Relaxed structures: Fm-3m Pt(100) on Fm-3m NaF(100)

5 cells of Pt(100) on 4 of NaF(100), with [031] along [011]; the film is strained by +3.3% and +3.3% in the plane and −5.7% along its normal. The learned potential PET-MAD placed the film on the substrate, for up to three pairs of terminations. DFT then relaxed up to 6 Å on each side of the interface, with the rest of the substrate held and the rest of the film rigid, and the same atoms of each slab alone.

The interface (F32Na32Pt30), relaxed in r2SCAN+rVV10:
94
Lattice="6.4288 0 0 0 6.4288 0 0 0 43.2" pbc="T T F"
Na 1.608 1.605 7.647
Na 4.822 1.605 7.647
F 0.002 3.213 7.611
F 3.216 3.213 7.611
Na 1.608 4.819 7.647
Na 4.822 4.819 7.647
F 0.002 6.427 7.611
F 3.216 6.427 7.611
Na 0.006 0.003 9.921
Na 3.22 0.003 9.921
F 1.615 1.611 9.927
F 4.829 1.611 9.927
Na 0.006 3.217 9.921
Na 3.22 3.217 9.921
F 1.615 4.825 9.927
F 4.829 4.825 9.927
F 0 0 12.215
F 3.214 0 12.215
Na 1.607 1.607 12.215
Na 4.822 1.607 12.215
F 0 3.214 12.215
F 3.214 3.214 12.215
Na 1.607 4.822 12.215
Na 4.822 4.822 12.215
Na 0 0 14.488
Na 3.214 0 14.488
F 1.607 1.607 14.488
F 4.822 1.607 14.488
Na 0 3.214 14.488
Na 3.214 3.214 14.488
F 1.607 4.822 14.488
F 4.822 4.822 14.488
F 0 0 16.761
F 3.214 0 16.761
Na 1.607 1.607 16.761
Na 4.822 1.607 16.761
F 0 3.214 16.761
F 3.214 3.214 16.761
Na 1.607 4.822 16.761
Na 4.822 4.822 16.761
Na 0.005 0.003 19.043
Na 3.215 0.003 19.043
F 4.824 1.608 19.047
Na 0.005 3.213 19.043
Na 3.215 3.213 19.043
F 1.609 4.822 19.047
F 4.824 4.822 19.049
F 1.61 1.608 19.051
F 0.019 0.014 21.339
F 3.205 0.015 21.339
Na 1.612 1.608 21.338
Na 4.826 1.608 21.323
F 0.018 3.2 21.339
F 3.204 3.201 21.34
Na 1.612 4.822 21.323
Na 4.826 4.822 21.314
F 4.828 4.822 23.539
F 4.827 1.608 23.576
Na 6.398 3.219 23.627
Na 3.226 3.252 23.629
F 1.613 4.821 23.576
Na 0.001 6.391 23.626
Na 3.259 6.423 23.628
F 1.615 1.605 23.867
Pt 1.639 1.582 26.306
Pt 5.474 0.29 26.488
Pt 4.23 2.875 26.483
Pt 0.345 4.175 26.486
Pt 2.931 5.419 26.485
Pt 3.529 0.95 28.262
Pt 6.173 2.217 28.262
Pt 2.272 3.475 28.262
Pt 4.851 4.795 28.291
Pt 1.005 6.119 28.262
Pt 5.487 0.301 30.097
Pt 1.637 1.582 30.125
Pt 4.216 2.862 30.099
Pt 0.357 4.162 30.098
Pt 2.918 5.432 30.098
Pt 3.566 0.939 31.943
Pt 6.138 2.225 31.943
Pt 2.28 3.511 31.943
Pt 4.852 4.796 31.943
Pt 0.995 6.082 31.943
Pt 5.497 0.296 33.797
Pt 1.639 1.582 33.797
Pt 4.211 2.868 33.797
Pt 0.354 4.154 33.797
Pt 2.925 5.439 33.797
Pt 3.568 0.941 35.602
Pt 6.139 2.227 35.602
Pt 2.282 3.513 35.602
Pt 4.854 4.798 35.602
Pt 0.996 6.084 35.602

The strained slab of Fm-3m Pt(100) alone (Pt30), relaxed in r2SCAN+rVV10:
30
Lattice="6.4288 0 0 0 6.4288 0 0 0 22.4" pbc="T T F"
Pt 5.498 0.294 6.64
Pt 1.64 1.579 6.64
Pt 4.212 2.865 6.64
Pt 0.355 4.151 6.64
Pt 2.926 5.437 6.64
Pt 3.569 0.936 8.445
Pt 6.14 2.222 8.445
Pt 2.283 3.508 8.445
Pt 4.854 4.794 8.445
Pt 0.997 6.079 8.445
Pt 5.497 0.293 10.284
Pt 1.639 1.579 10.284
Pt 4.211 2.865 10.284
Pt 0.354 4.15 10.284
Pt 2.925 5.436 10.284
Pt 3.568 0.936 12.128
Pt 6.14 2.222 12.128
Pt 2.282 3.507 12.128
Pt 4.854 4.793 12.128
Pt 0.997 6.079 12.128
Pt 5.499 0.293 13.982
Pt 1.642 1.579 13.982
Pt 4.213 2.865 13.982
Pt 0.356 4.151 13.982
Pt 2.927 5.436 13.982
Pt 3.57 0.938 15.787
Pt 6.141 2.224 15.787
Pt 2.284 3.509 15.787
Pt 4.856 4.795 15.787
Pt 0.998 6.081 15.787
